Relaxed structures from a DFT study of WCl3 adsorbed on Si-terminated tetragonal WSi2(112)

They can include metastable forms and reference structures, such as a clean host or a free molecule. Learned potentials proposed many of the starting structures, and made any amorphous part.

A slab (Cl3Si60W25), relaxed in rev-vdW-DF2 with the first 48 atoms held:
88
Lattice="12.8777 0 0 -3.2607 9.6582 0 0 0 25" pbc="T T F"
Si 3.079 3.092 6
Si 9.518 3.092 6
Si -0.154 6.311 6
Si 6.285 6.311 6
Si 3.051 9.531 6
Si 9.49 9.531 6
Si 5.51 2.3 6.67
Si 11.949 2.3 6.67
Si 2.276 5.519 6.67
Si 8.715 5.519 6.67
Si -0.957 8.739 6.67
Si 5.482 8.739 6.67
W 1.479 1.485 7.322
W 7.918 1.485 7.322
W 4.685 4.705 7.322
W 11.124 4.705 7.322
W 1.451 7.924 7.322
W 7.89 7.924 7.322
Si 3.887 0.671 7.973
Si 10.326 0.671 7.973
Si 0.654 3.89 7.973
Si 7.093 3.89 7.973
Si 3.86 7.109 7.973
Si 10.299 7.109 7.973
Si 3.085 3.098 8.643
Si 9.524 3.098 8.643
Si -0.148 6.317 8.643
Si 6.29 6.317 8.643
Si 3.057 9.537 8.643
Si 9.496 9.537 8.643
W 5.493 2.283 9.294
W 11.932 2.283 9.294
W 2.26 5.503 9.294
W 8.699 5.503 9.294
W -0.973 8.722 9.294
W 5.465 8.722 9.294
Si 1.462 1.468 9.946
Si 7.901 1.468 9.946
Si 4.668 4.688 9.946
Si 11.107 4.688 9.946
Si 1.435 7.907 9.946
Si 7.874 7.907 9.946
Si 3.893 0.676 10.616
Si 10.332 0.676 10.616
Si 0.66 3.896 10.616
Si 7.099 3.896 10.616
Si 3.866 7.115 10.616
Si 10.304 7.115 10.616
W 3.074 3.104 11.272
W 9.512 3.09 11.267
W -0.159 6.306 11.256
W 6.29 6.305 11.261
W 3.041 9.519 11.284
W 9.499 9.533 11.283
Si 5.484 2.311 11.883
Si 11.941 2.301 11.87
Si 2.286 5.506 11.872
Si 8.707 5.523 11.871
Si -0.965 8.739 11.872
Si 5.485 8.717 11.88
Si 1.44 7.907 12.561
Si 7.903 1.47 12.728
Si 1.471 1.447 12.797
Si 4.651 4.684 12.84
Si 11.107 4.677 12.752
Si 7.858 7.891 12.809
W 3.917 0.692 13.191
W 10.344 0.708 13.175
W 0.678 3.91 13.18
W 7.124 3.921 13.178
W 3.89 7.139 13.191
W 10.324 7.14 13.183
Si 3.067 3.058 13.898
Si 9.519 3.056 13.884
Si -0.16 6.292 13.889
Si 6.274 6.3 13.888
Si 9.473 9.489 13.899
Si 3.035 9.501 13.967
Si 5.686 2.248 14.368
Si 12.097 2.268 14.358
Si 8.905 5.455 14.362
Si 5.501 8.831 14.374
Si 2.219 5.606 14.46
Si -0.836 8.662 14.465
W 1.483 7.932 15.063
Cl 2.101 5.801 16.639
Cl -0.66 8.54 16.644
Cl 2.735 9.19 16.731

A slab (Cl3Si60W25), relaxed in rev-vdW-DF2 with the first 48 atoms held:
88
Lattice="12.8777 0 0 -3.2607 9.6582 0 0 0 25" pbc="T T F"
Si 3.079 3.092 6
Si 9.518 3.092 6
Si -0.154 6.311 6
Si 6.285 6.311 6
Si 3.051 9.531 6
Si 9.49 9.531 6
Si 5.51 2.3 6.67
Si 11.949 2.3 6.67
Si 2.276 5.519 6.67
Si 8.715 5.519 6.67
Si -0.957 8.739 6.67
Si 5.482 8.739 6.67
W 1.479 1.485 7.322
W 7.918 1.485 7.322
W 4.685 4.705 7.322
W 11.124 4.705 7.322
W 1.451 7.924 7.322
W 7.89 7.924 7.322
Si 3.887 0.671 7.973
Si 10.326 0.671 7.973
Si 0.654 3.89 7.973
Si 7.093 3.89 7.973
Si 3.86 7.109 7.973
Si 10.299 7.109 7.973
Si 3.085 3.098 8.643
Si 9.524 3.098 8.643
Si -0.148 6.317 8.643
Si 6.29 6.317 8.643
Si 3.057 9.537 8.643
Si 9.496 9.537 8.643
W 5.493 2.283 9.294
W 11.932 2.283 9.294
W 2.26 5.503 9.294
W 8.699 5.503 9.294
W -0.973 8.722 9.294
W 5.465 8.722 9.294
Si 1.462 1.468 9.946
Si 7.901 1.468 9.946
Si 4.668 4.688 9.946
Si 11.107 4.688 9.946
Si 1.435 7.907 9.946
Si 7.874 7.907 9.946
Si 3.893 0.676 10.616
Si 10.332 0.676 10.616
Si 0.66 3.896 10.616
Si 7.099 3.896 10.616
Si 3.866 7.115 10.616
Si 10.304 7.115 10.616
W 3.042 9.519 11.222
W 3.085 3.087 11.293
W 9.515 3.067 11.335
W -0.162 6.305 11.266
W 6.278 6.333 11.274
W 9.488 9.53 11.271
Si 5.508 2.277 11.882
Si 11.936 2.28 11.895
Si 2.267 5.516 11.866
Si 8.693 5.533 11.887
Si -0.967 8.743 11.873
Si 5.468 8.724 11.858
Si 7.869 1.467 12.585
Si 11.123 4.699 12.726
Si 1.445 7.897 12.7
Si 1.483 1.473 12.762
Si 4.685 4.674 12.768
Si 7.859 7.911 12.837
W 3.932 0.687 13.189
W 0.692 3.935 13.173
W 7.127 3.918 13.172
W 3.86 7.125 13.169
W 10.33 7.148 13.177
W 10.341 0.697 13.275
Si 3.091 3.067 13.906
Si -0.152 6.261 13.886
Si 6.295 6.292 13.899
Si 9.527 9.531 13.869
Si 9.513 3.101 14.05
Si 2.897 9.406 14.201
Si 5.317 8.813 14.302
Si 5.636 2.247 14.374
Si 12.079 2.343 14.39
Si 2.421 5.481 14.358
Si 8.888 5.491 14.388
Si -0.684 8.602 14.366
W 7.936 1.472 15.118
Cl 10.214 0.512 16.017
Cl 3.006 9.387 16.478
Cl 7.937 2.831 17.047
